Relaxed crystal structures

CuSn8Ge15O48 (P1), relaxed in r2SCAN:
{"group": "P1", "cell": {"a": 10.66, "b": 9.979, "c": 10.677, "alpha": 79.87, "beta": 116.67, "gamma": 79.97}, "sites": [["Sn", "1a", 0.6757, 0, 0.5743], ["Sn", "1a", 0.3247, -0.0025, 0.4246], ["Sn", "1a", 0.4331, 0.4976, 0.8288], ["Sn", "1a", 0.0802, 0.4998, 0.6785], ["Sn", "1a", 0.1778, -0.0017, 0.0735], ["Sn", "1a", 0.8271, -0.0024, 0.9248], ["Sn", "1a", 0.9339, 0.4989, 0.3303], ["Sn", "1a", 0.5816, 0.4978, 0.1801], ["Cu", "1a", 0.8243, 0.8047, 0.4106], ["Ge", "1a", 0.1785, 0.1939, 0.5896], ["Ge", "1a", 0.8405, 0.1955, 0.4247], ["Ge", "1a", 0.1705, 0.7995, 0.5813], ["Ge", "1a", 0.5801, 0.301, 0.6649], ["Ge", "1a", 0.9265, 0.6958, 0.8346], ["Ge", "1a", 0.589, 0.6944, 0.6721], ["Ge", "1a", 0.9181, 0.3008, 0.8281], ["Ge", "1a", 0.3334, 0.8006, 0.9176], ["Ge", "1a", 0.6784, 0.1952, 0.0877], ["Ge", "1a", 0.34, 0.1964, 0.9256], ["Ge", "1a", 0.6701, 0.7997, 0.0761], ["Ge", "1a", 0.0789, 0.3003, 0.1658], ["Ge", "1a", 0.4259, 0.6951, 0.335], ["Ge", "1a", 0.0892, 0.6944, 0.1717], ["Ge", "1a", 0.4167, 0.3008, 0.3269], ["O", "1a", 0.112, 0.3832, 0.5389], ["O", "1a", 0.9062, 0.6072, 0.4718], ["O", "1a", 0.2249, 0.6102, 0.6508], ["O", "1a", 0.7901, 0.3851, 0.3573], ["O", "1a", 0.9811, 0.8676, 0.5034], ["O", "1a", 0.0293, 0.1258, 0.5265], ["O", "1a", 0.7787, 0.1279, 0.2762], ["O", "1a", 0.2531, 0.8657, 0.7292], ["O", "1a", 0.7087, 0.8452, 0.4851], ["O", "1a", 0.2848, 0.1475, 0.5122], ["O", "1a", 0.7618, 0.1497, 0.53], ["O", "1a", 0.233, 0.8494, 0.4619], ["O", "1a", 0.8559, 0.8859, 0.7814], ["O", "1a", 0.6488, 0.111, 0.716], ["O", "1a", 0.9686, 0.1108, 0.8961], ["O", "1a", 0.534, 0.8847, 0.6029], ["O", "1a", 0.7292, 0.3686, 0.7265], ["O", "1a", 0.7777, 0.6305, 0.7524], ["O", "1a", 0.5072, 0.6295, 0.5234], ["O", "1a", 0.978, 0.3681, 0.9772], ["O", "1a", 0.475, 0.3458, 0.7435], ["O", "1a", 0.0476, 0.6448, 0.7751], ["O", "1a", 0.5261, 0.6444, 0.7909], ["O", "1a", 0.9979, 0.3458, 0.7241], ["O", "1a", 0.6101, 0.385, 0.0377], ["O", "1a", 0.4043, 0.6109, 0.9706], ["O", "1a", 0.7239, 0.6108, 0.1505], ["O", "1a", 0.2902, 0.3857, 0.8566], ["O", "1a", 0.4822, 0.8664, 0.9974], ["O", "1a", 0.5291, 0.1276, 0.0261], ["O", "1a", 0.2776, 0.1263, 0.7784], ["O", "1a", 0.7582, 0.8712, 0.2197], ["O", "1a", 0.216, 0.8506, 0.982], ["O", "1a", 0.7837, 0.1494, 0.0093], ["O", "1a", 0.2633, 0.1504, 0.0327], ["O", "1a", 0.7336, 0.8488, 0.9571], ["O", "1a", 0.3551, 0.885, 0.2828], ["O", "1a", 0.148, 0.1104, 0.2158], ["O", "1a", 0.467, 0.1109, 0.3959], ["O", "1a", 0.0358, 0.8846, 0.1019], ["O", "1a", 0.2279, 0.3684, 0.2278], ["O", "1a", 0.2777, 0.6292, 0.2533], ["O", "1a", 0.0066, 0.6303, 0.0228], ["O", "1a", 0.4801, 0.3679, 0.4762], ["O", "1a", 0.974, 0.3462, 0.2445], ["O", "1a", 0.5429, 0.647, 0.2697], ["O", "1a", 0.0262, 0.6448, 0.29], ["O", "1a", 0.4947, 0.3468, 0.2212]]}

MnSn8Ge15O48 (P1), relaxed in r2SCAN:
{"group": "P1", "cell": {"a": 10.652, "b": 9.997, "c": 10.703, "alpha": 79.6, "beta": 116.87, "gamma": 80.2}, "sites": [["Sn", "1a", 0.6757, 0, 0.5743], ["Sn", "1a", 0.3247, -0.008, 0.4215], ["Sn", "1a", 0.4326, 0.4932, 0.8252], ["Sn", "1a", 0.0802, 0.493, 0.6709], ["Sn", "1a", 0.181, -0.0073, 0.0703], ["Sn", "1a", 0.8302, -0.0075, 0.9246], ["Sn", "1a", 0.9359, 0.4896, 0.3224], ["Sn", "1a", 0.5819, 0.4929, 0.1765], ["Mn", "1a", 0.8264, 0.7946, 0.412], ["Ge", "1a", 0.1784, 0.1867, 0.5857], ["Ge", "1a", 0.8392, 0.1901, 0.4224], ["Ge", "1a", 0.1662, 0.7959, 0.5756], ["Ge", "1a", 0.5804, 0.2974, 0.6633], ["Ge", "1a", 0.9271, 0.6932, 0.8275], ["Ge", "1a", 0.5885, 0.6909, 0.6688], ["Ge", "1a", 0.9193, 0.2959, 0.8234], ["Ge", "1a", 0.3352, 0.7961, 0.9127], ["Ge", "1a", 0.6795, 0.1895, 0.0858], ["Ge", "1a", 0.3413, 0.1907, 0.9212], ["Ge", "1a", 0.6748, 0.7897, 0.0728], ["Ge", "1a", 0.0799, 0.294, 0.1604], ["Ge", "1a", 0.4291, 0.6902, 0.3316], ["Ge", "1a", 0.093, 0.687, 0.1656], ["Ge", "1a", 0.4165, 0.2977, 0.3252], ["O", "1a", 0.1124, 0.376, 0.5334], ["O", "1a", 0.9085, 0.6037, 0.4589], ["O", "1a", 0.2237, 0.6058, 0.6454], ["O", "1a", 0.7911, 0.3791, 0.3522], ["O", "1a", 0.9767, 0.8588, 0.5022], ["O", "1a", 0.0285, 0.1196, 0.5202], ["O", "1a", 0.773, 0.1214, 0.2747], ["O", "1a", 0.2514, 0.8604, 0.7239], ["O", "1a", 0.7165, 0.8587, 0.4788], ["O", "1a", 0.2857, 0.1405, 0.5101], ["O", "1a", 0.7618, 0.1507, 0.5301], ["O", "1a", 0.2277, 0.8474, 0.4558], ["O", "1a", 0.8579, 0.8827, 0.7792], ["O", "1a", 0.6496, 0.1074, 0.7166], ["O", "1a", 0.9702, 0.1062, 0.8936], ["O", "1a", 0.5339, 0.8807, 0.5993], ["O", "1a", 0.73, 0.3645, 0.728], ["O", "1a", 0.7771, 0.6286, 0.7466], ["O", "1a", 0.5077, 0.6262, 0.5199], ["O", "1a", 0.9849, 0.3632, 0.9718], ["O", "1a", 0.4741, 0.3421, 0.7401], ["O", "1a", 0.0424, 0.6406, 0.7622], ["O", "1a", 0.5264, 0.6394, 0.7877], ["O", "1a", 0.9936, 0.3421, 0.7144], ["O", "1a", 0.609, 0.3788, 0.0346], ["O", "1a", 0.4041, 0.6061, 0.9667], ["O", "1a", 0.7249, 0.6011, 0.1429], ["O", "1a", 0.2894, 0.3801, 0.8513], ["O", "1a", 0.4865, 0.8593, 0.9912], ["O", "1a", 0.5305, 0.1214, 0.019], ["O", "1a", 0.275, 0.1203, 0.7749], ["O", "1a", 0.7594, 0.8517, 0.2239], ["O", "1a", 0.2201, 0.8463, 0.9789], ["O", "1a", 0.7893, 0.1412, 0.0128], ["O", "1a", 0.2659, 0.1453, 0.0296], ["O", "1a", 0.7392, 0.8415, 0.956], ["O", "1a", 0.3574, 0.8796, 0.2805], ["O", "1a", 0.1502, 0.1048, 0.2113], ["O", "1a", 0.4668, 0.1082, 0.3943], ["O", "1a", 0.0401, 0.8776, 0.099], ["O", "1a", 0.2272, 0.3643, 0.2286], ["O", "1a", 0.2822, 0.6231, 0.2481], ["O", "1a", 0.0132, 0.6243, 0.0156], ["O", "1a", 0.4818, 0.364, 0.4746], ["O", "1a", 0.9714, 0.3375, 0.2356], ["O", "1a", 0.5489, 0.6416, 0.2694], ["O", "1a", 0.0289, 0.6348, 0.2818], ["O", "1a", 0.4926, 0.3444, 0.2179]]}

Sn7Ge16MoO48 (P1), relaxed in r2SCAN:
{"group": "P1", "cell": {"a": 10.649, "b": 9.985, "c": 10.65, "alpha": 79.84, "beta": 116.41, "gamma": 79.84}, "sites": [["Mo", "1a", 0.6715, 1, 0.5744], ["Sn", "1a", 0.3233, 0.0009, 0.4242], ["Sn", "1a", 0.4266, 0.5002, 0.8259], ["Sn", "1a", 0.0751, 0.5013, 0.6784], ["Sn", "1a", 0.1734, 0, 0.0738], ["Sn", "1a", 0.8229, -0.001, 0.9232], ["Sn", "1a", 0.9254, 0.5002, 0.3273], ["Sn", "1a", 0.5743, 0.499, 0.1775], ["Ge", "1a", 0.8286, 0.8042, 0.4142], ["Ge", "1a", 0.1742, 0.1992, 0.5869], ["Ge", "1a", 0.8378, 0.1963, 0.4221], ["Ge", "1a", 0.1661, 0.8029, 0.5796], ["Ge", "1a", 0.5749, 0.3019, 0.663], ["Ge", "1a", 0.9217, 0.7002, 0.8348], ["Ge", "1a", 0.585, 0.6973, 0.6725], ["Ge", "1a", 0.9134, 0.3025, 0.8285], ["Ge", "1a", 0.328, 0.8021, 0.9168], ["Ge", "1a", 0.6724, 0.1981, 0.0844], ["Ge", "1a", 0.3349, 0.1987, 0.9244], ["Ge", "1a", 0.6651, 0.8015, 0.078], ["Ge", "1a", 0.0756, 0.3021, 0.1655], ["Ge", "1a", 0.4193, 0.697, 0.3346], ["Ge", "1a", 0.0825, 0.6976, 0.1718], ["Ge", "1a", 0.4129, 0.2995, 0.3256], ["O", "1a", 0.1033, 0.3889, 0.5358], ["O", "1a", 0.8951, 0.6142, 0.4693], ["O", "1a", 0.2179, 0.6131, 0.6482], ["O", "1a", 0.7834, 0.3863, 0.3572], ["O", "1a", 0.9773, 0.8697, 0.4894], ["O", "1a", 0.0262, 0.1303, 0.5225], ["O", "1a", 0.7753, 0.13, 0.2729], ["O", "1a", 0.2404, 0.8691, 0.7282], ["O", "1a", 0.7104, 0.8684, 0.4749], ["O", "1a", 0.2825, 0.1526, 0.5112], ["O", "1a", 0.7645, 0.1344, 0.5289], ["O", "1a", 0.2362, 0.8506, 0.4663], ["O", "1a", 0.8548, 0.8889, 0.7828], ["O", "1a", 0.6452, 0.1124, 0.7132], ["O", "1a", 0.9655, 0.1128, 0.8959], ["O", "1a", 0.5335, 0.8869, 0.6017], ["O", "1a", 0.7245, 0.3686, 0.7272], ["O", "1a", 0.7738, 0.6334, 0.7546], ["O", "1a", 0.5094, 0.6313, 0.5236], ["O", "1a", 0.9745, 0.3706, 0.9769], ["O", "1a", 0.4662, 0.3496, 0.7379], ["O", "1a", 0.0366, 0.6518, 0.7662], ["O", "1a", 0.518, 0.6483, 0.7883], ["O", "1a", 0.9903, 0.3496, 0.7213], ["O", "1a", 0.6044, 0.3877, 0.0344], ["O", "1a", 0.3974, 0.6123, 0.9684], ["O", "1a", 0.717, 0.6117, 0.1493], ["O", "1a", 0.2842, 0.3884, 0.8554], ["O", "1a", 0.4765, 0.8685, 0.9916], ["O", "1a", 0.5236, 0.1305, 0.0224], ["O", "1a", 0.2707, 0.1312, 0.7755], ["O", "1a", 0.741, 0.8689, 0.2256], ["O", "1a", 0.2139, 0.8495, 0.9861], ["O", "1a", 0.7777, 0.1523, 0.0055], ["O", "1a", 0.258, 0.1526, 0.0316], ["O", "1a", 0.7329, 0.8494, 0.9626], ["O", "1a", 0.3508, 0.8867, 0.2818], ["O", "1a", 0.1437, 0.1124, 0.216], ["O", "1a", 0.4632, 0.1109, 0.3915], ["O", "1a", 0.0309, 0.8873, 0.1029], ["O", "1a", 0.2241, 0.3701, 0.2288], ["O", "1a", 0.2712, 0.6298, 0.262], ["O", "1a", 0.0081, 0.6307, 0.0235], ["O", "1a", 0.4823, 0.3676, 0.474], ["O", "1a", 0.9691, 0.3477, 0.2436], ["O", "1a", 0.5337, 0.6486, 0.2657], ["O", "1a", 0.0128, 0.6503, 0.2858], ["O", "1a", 0.4897, 0.3462, 0.2179]]}

Sn7Ge16RuO48 (P1), relaxed in r2SCAN:
{"group": "P1", "cell": {"a": 10.606, "b": 9.973, "c": 10.639, "alpha": 79.66, "beta": 116.4, "gamma": 79.92}, "sites": [["Ru", "1a", 0.6703, 1.0007, 0.5754], ["Sn", "1a", 0.3243, -0.0007, 0.4226], ["Sn", "1a", 0.4287, 0.5009, 0.8253], ["Sn", "1a", 0.0767, 0.502, 0.6774], ["Sn", "1a", 0.1717, -0.0002, 0.0709], ["Sn", "1a", 0.8192, 0.0003, 0.9196], ["Sn", "1a", 0.9261, 0.5, 0.3282], ["Sn", "1a", 0.5749, 0.4984, 0.1773], ["Ge", "1a", 0.8248, 0.8068, 0.4162], ["Ge", "1a", 0.1741, 0.1979, 0.5866], ["Ge", "1a", 0.8366, 0.1939, 0.4225], ["Ge", "1a", 0.165, 0.8041, 0.5783], ["Ge", "1a", 0.5736, 0.3021, 0.6601], ["Ge", "1a", 0.9203, 0.7003, 0.8289], ["Ge", "1a", 0.5862, 0.6971, 0.6697], ["Ge", "1a", 0.9124, 0.3031, 0.827], ["Ge", "1a", 0.3283, 0.8027, 0.9155], ["Ge", "1a", 0.6734, 0.1976, 0.0848], ["Ge", "1a", 0.3355, 0.1989, 0.9237], ["Ge", "1a", 0.6662, 0.8016, 0.0795], ["Ge", "1a", 0.074, 0.3005, 0.1649], ["Ge", "1a", 0.419, 0.6961, 0.3326], ["Ge", "1a", 0.0813, 0.6969, 0.1677], ["Ge", "1a", 0.4134, 0.2973, 0.3248], ["O", "1a", 0.1045, 0.388, 0.5359], ["O", "1a", 0.8961, 0.6152, 0.4695], ["O", "1a", 0.2195, 0.6138, 0.6468], ["O", "1a", 0.7835, 0.384, 0.3588], ["O", "1a", 0.9758, 0.8703, 0.4961], ["O", "1a", 0.0249, 0.1287, 0.5312], ["O", "1a", 0.7784, 0.1275, 0.2737], ["O", "1a", 0.2478, 0.8687, 0.7269], ["O", "1a", 0.6958, 0.869, 0.4649], ["O", "1a", 0.2784, 0.1522, 0.5061], ["O", "1a", 0.7587, 0.1352, 0.5296], ["O", "1a", 0.2318, 0.8525, 0.4616], ["O", "1a", 0.8457, 0.8903, 0.7732], ["O", "1a", 0.6416, 0.1124, 0.7114], ["O", "1a", 0.9634, 0.1129, 0.8922], ["O", "1a", 0.535, 0.8879, 0.6034], ["O", "1a", 0.7232, 0.3698, 0.7204], ["O", "1a", 0.7748, 0.6311, 0.7455], ["O", "1a", 0.5012, 0.6324, 0.5217], ["O", "1a", 0.9682, 0.3702, 0.9762], ["O", "1a", 0.4675, 0.3493, 0.7384], ["O", "1a", 0.0414, 0.6524, 0.7672], ["O", "1a", 0.5241, 0.647, 0.7903], ["O", "1a", 0.9936, 0.3495, 0.7236], ["O", "1a", 0.6062, 0.3873, 0.0348], ["O", "1a", 0.3982, 0.6126, 0.9678], ["O", "1a", 0.7182, 0.6109, 0.1495], ["O", "1a", 0.286, 0.3887, 0.8554], ["O", "1a", 0.4771, 0.8678, 0.9976], ["O", "1a", 0.5247, 0.1291, 0.0254], ["O", "1a", 0.2762, 0.1301, 0.7754], ["O", "1a", 0.7491, 0.8668, 0.2271], ["O", "1a", 0.209, 0.8517, 0.979], ["O", "1a", 0.7776, 0.1528, 0.0043], ["O", "1a", 0.2557, 0.1534, 0.0287], ["O", "1a", 0.7302, 0.8499, 0.96], ["O", "1a", 0.3494, 0.8858, 0.2789], ["O", "1a", 0.1431, 0.1109, 0.2144], ["O", "1a", 0.4662, 0.1076, 0.391], ["O", "1a", 0.0282, 0.8871, 0.0985], ["O", "1a", 0.2239, 0.368, 0.2231], ["O", "1a", 0.2706, 0.6301, 0.2522], ["O", "1a", 0.0013, 0.6336, 0.0175], ["O", "1a", 0.4768, 0.3687, 0.471], ["O", "1a", 0.9704, 0.3454, 0.2464], ["O", "1a", 0.5379, 0.646, 0.269], ["O", "1a", 0.017, 0.6469, 0.286], ["O", "1a", 0.493, 0.343, 0.2192]]}

Sn8Ge15VO48 (P1), relaxed in r2SCAN:
{"group": "P1", "cell": {"a": 10.69, "b": 9.989, "c": 10.676, "alpha": 79.8, "beta": 116.57, "gamma": 79.93}, "sites": [["Sn", "1a", 0.6757, 0, 0.5743], ["Sn", "1a", 0.3278, -0.0027, 0.4223], ["Sn", "1a", 0.4299, 0.4946, 0.8238], ["Sn", "1a", 0.0761, 0.4981, 0.6708], ["Sn", "1a", 0.1783, -0.003, 0.0711], ["Sn", "1a", 0.8286, -0.0043, 0.9248], ["Sn", "1a", 0.9279, 0.4972, 0.3228], ["Sn", "1a", 0.5769, 0.4971, 0.173], ["V", "1a", 0.8278, 0.807, 0.4084], ["Ge", "1a", 0.1725, 0.1925, 0.5827], ["Ge", "1a", 0.8351, 0.1954, 0.4206], ["Ge", "1a", 0.1762, 0.7948, 0.5756], ["Ge", "1a", 0.581, 0.2994, 0.6647], ["Ge", "1a", 0.9264, 0.6968, 0.8302], ["Ge", "1a", 0.5889, 0.6942, 0.6693], ["Ge", "1a", 0.9178, 0.3004, 0.827], ["Ge", "1a", 0.3315, 0.7993, 0.9108], ["Ge", "1a", 0.6731, 0.1908, 0.085], ["Ge", "1a", 0.3346, 0.1957, 0.9187], ["Ge", "1a", 0.6687, 0.7965, 0.0684], ["Ge", "1a", 0.0795, 0.2983, 0.1647], ["Ge", "1a", 0.426, 0.6961, 0.331], ["Ge", "1a", 0.0899, 0.6924, 0.1686], ["Ge", "1a", 0.4157, 0.3019, 0.3262], ["O", "1a", 0.1059, 0.382, 0.5313], ["O", "1a", 0.9019, 0.6101, 0.4633], ["O", "1a", 0.2236, 0.6064, 0.6448], ["O", "1a", 0.7843, 0.3844, 0.3507], ["O", "1a", 0.9873, 0.8595, 0.4792], ["O", "1a", 0.0233, 0.1263, 0.5134], ["O", "1a", 0.7639, 0.1245, 0.2744], ["O", "1a", 0.2393, 0.8653, 0.7218], ["O", "1a", 0.713, 0.8561, 0.4766], ["O", "1a", 0.2838, 0.1441, 0.5113], ["O", "1a", 0.7631, 0.1495, 0.5321], ["O", "1a", 0.2483, 0.841, 0.4646], ["O", "1a", 0.8574, 0.8865, 0.779], ["O", "1a", 0.6496, 0.1097, 0.7169], ["O", "1a", 0.9685, 0.1103, 0.8958], ["O", "1a", 0.5361, 0.8845, 0.6014], ["O", "1a", 0.7291, 0.3667, 0.7351], ["O", "1a", 0.7776, 0.6304, 0.7581], ["O", "1a", 0.5215, 0.6285, 0.5196], ["O", "1a", 0.9857, 0.3666, 0.9761], ["O", "1a", 0.4708, 0.3436, 0.738], ["O", "1a", 0.0353, 0.6512, 0.7555], ["O", "1a", 0.5182, 0.644, 0.7808], ["O", "1a", 0.9898, 0.3478, 0.7162], ["O", "1a", 0.6056, 0.3811, 0.0331], ["O", "1a", 0.4002, 0.6092, 0.9634], ["O", "1a", 0.7196, 0.6072, 0.1421], ["O", "1a", 0.2845, 0.3849, 0.8499], ["O", "1a", 0.4806, 0.8654, 0.9762], ["O", "1a", 0.5228, 0.1271, 0.0132], ["O", "1a", 0.2647, 0.1266, 0.7717], ["O", "1a", 0.7382, 0.8671, 0.2142], ["O", "1a", 0.2212, 0.8482, 0.983], ["O", "1a", 0.7856, 0.1424, 0.0147], ["O", "1a", 0.2622, 0.1499, 0.0299], ["O", "1a", 0.7421, 0.8416, 0.9576], ["O", "1a", 0.3571, 0.8858, 0.2791], ["O", "1a", 0.1494, 0.1087, 0.2147], ["O", "1a", 0.468, 0.1118, 0.3955], ["O", "1a", 0.0379, 0.8827, 0.1003], ["O", "1a", 0.2272, 0.3666, 0.235], ["O", "1a", 0.2786, 0.6274, 0.2619], ["O", "1a", 0.022, 0.6275, 0.0185], ["O", "1a", 0.487, 0.3668, 0.4761], ["O", "1a", 0.9693, 0.3443, 0.2378], ["O", "1a", 0.5356, 0.6498, 0.2573], ["O", "1a", 0.0167, 0.6447, 0.278], ["O", "1a", 0.4875, 0.3491, 0.215]]}

NiSn7Ge16O48 (C2), relaxed in r2SCAN:
{"group": "C2", "cell": {"a": 11.178, "b": 17.944, "c": 9.953, "beta": 109.7}, "sites": [["Ni", "2a", 0, 0, 0], ["Sn", "2a", 0, 0.4943, 0], ["Sn", "2b", 0, 0.2403, 0.5], ["Sn", "2b", 0, 0.7477, 0.5], ["Sn", "4c", 0.2433, 0.0929, 0.9978], ["Sn", "4c", 0.2486, 0.3446, 0.5035], ["Ge", "4c", 0.0015, 0.5895, 0.7014], ["Ge", "4c", 0.0029, 0.8428, 0.8104], ["Ge", "4c", 0.0039, 0.3383, 0.8009], ["Ge", "4c", 0.0074, 0.0847, 0.3012], ["Ge", "4c", 0.2464, 0.75, 0.1968], ["Ge", "4c", 0.2474, 0.9965, 0.2928], ["Ge", "4c", 0.2485, 0.0022, 0.696], ["Ge", "4c", 0.2479, 0.2523, 0.198], ["O", "4c", 0.0156, 0.682, 0.3467], ["O", "4c", 0.022, 0.9364, 0.8626], ["O", "4c", 0.0246, 0.4311, 0.8478], ["O", "4c", 0.0285, 0.1773, 0.3496], ["O", "4c", 0.047, 0.0788, 0.8906], ["O", "4c", 0.0552, 0.3285, 0.3892], ["O", "4c", 0.056, 0.8338, 0.3819], ["O", "4c", 0.0608, 0.5804, 0.8912], ["O", "4c", 0.1029, 0.7959, 0.1264], ["O", "4c", 0.1045, 0.0482, 0.6319], ["O", "4c", 0.1052, 0.2994, 0.1308], ["O", "4c", 0.1109, 0.5451, 0.6398], ["O", "4c", 0.1434, 0.5449, 0.3691], ["O", "4c", 0.1441, 0.2891, 0.8704], ["O", "4c", 0.1455, 0.0336, 0.3734], ["O", "4c", 0.1472, 0.7967, 0.8702], ["O", "4c", 0.1789, 0.0064, 0.102], ["O", "4c", 0.1931, 0.7605, 0.6107], ["O", "4c", 0.1941, 0.2561, 0.6128], ["O", "4c", 0.1944, 0.5078, 0.1135], ["O", "4c", 0.2266, 0.404, 0.6616], ["O", "4c", 0.2295, 0.1594, 0.1515], ["O", "4c", 0.2315, 0.9099, 0.6472], ["O", "4c", 0.2321, 0.6568, 0.1525]]}

NiSn7Ge16O48 (C2), relaxed in HSEsol:
{"group": "C2", "cell": {"a": 11.132, "b": 17.808, "c": 9.893, "beta": 109.78}, "sites": [["Ni", "2a", 0, 0, 0], ["Sn", "2a", 0, 0.495, 0], ["Sn", "2b", 0, 0.2403, 0.5], ["Sn", "2b", 0, 0.7485, 0.5], ["Sn", "4c", 0.2427, 0.0923, 0.9975], ["Sn", "4c", 0.2485, 0.3439, 0.504], ["Ge", "4c", 0.0022, 0.3384, 0.8], ["Ge", "4c", 0.0017, 0.8427, 0.8105], ["Ge", "4c", 0.0035, 0.5895, 0.7024], ["Ge", "4c", 0.0065, 0.0843, 0.3005], ["Ge", "4c", 0.2455, 0.996, 0.2913], ["Ge", "4c", 0.2478, 0.7502, 0.1971], ["Ge", "4c", 0.2494, 0.2522, 0.1986], ["Ge", "4c", 0.2499, 0.5025, 0.3037], ["O", "4c", 0.0104, 0.6821, 0.3459], ["O", "4c", 0.0189, 0.9363, 0.8637], ["O", "4c", 0.0199, 0.4313, 0.8468], ["O", "4c", 0.025, 0.1771, 0.3489], ["O", "4c", 0.0468, 0.0774, 0.8911], ["O", "4c", 0.0558, 0.3281, 0.3899], ["O", "4c", 0.0566, 0.8335, 0.3818], ["O", "4c", 0.062, 0.5803, 0.8921], ["O", "4c", 0.1018, 0.7933, 0.1272], ["O", "4c", 0.1038, 0.0456, 0.6332], ["O", "4c", 0.1046, 0.2967, 0.1321], ["O", "4c", 0.1106, 0.5421, 0.6424], ["O", "4c", 0.144, 0.5482, 0.3675], ["O", "4c", 0.1451, 0.2921, 0.8697], ["O", "4c", 0.1464, 0.0351, 0.3729], ["O", "4c", 0.148, 0.7989, 0.869], ["O", "4c", 0.1764, 0.0065, 0.1007], ["O", "4c", 0.1923, 0.761, 0.6102], ["O", "4c", 0.1933, 0.2562, 0.6126], ["O", "4c", 0.1939, 0.5082, 0.1132], ["O", "4c", 0.2314, 0.4032, 0.6641], ["O", "4c", 0.2332, 0.159, 0.1521], ["O", "4c", 0.2364, 0.9101, 0.6469], ["O", "4c", 0.2375, 0.6568, 0.1535]]}
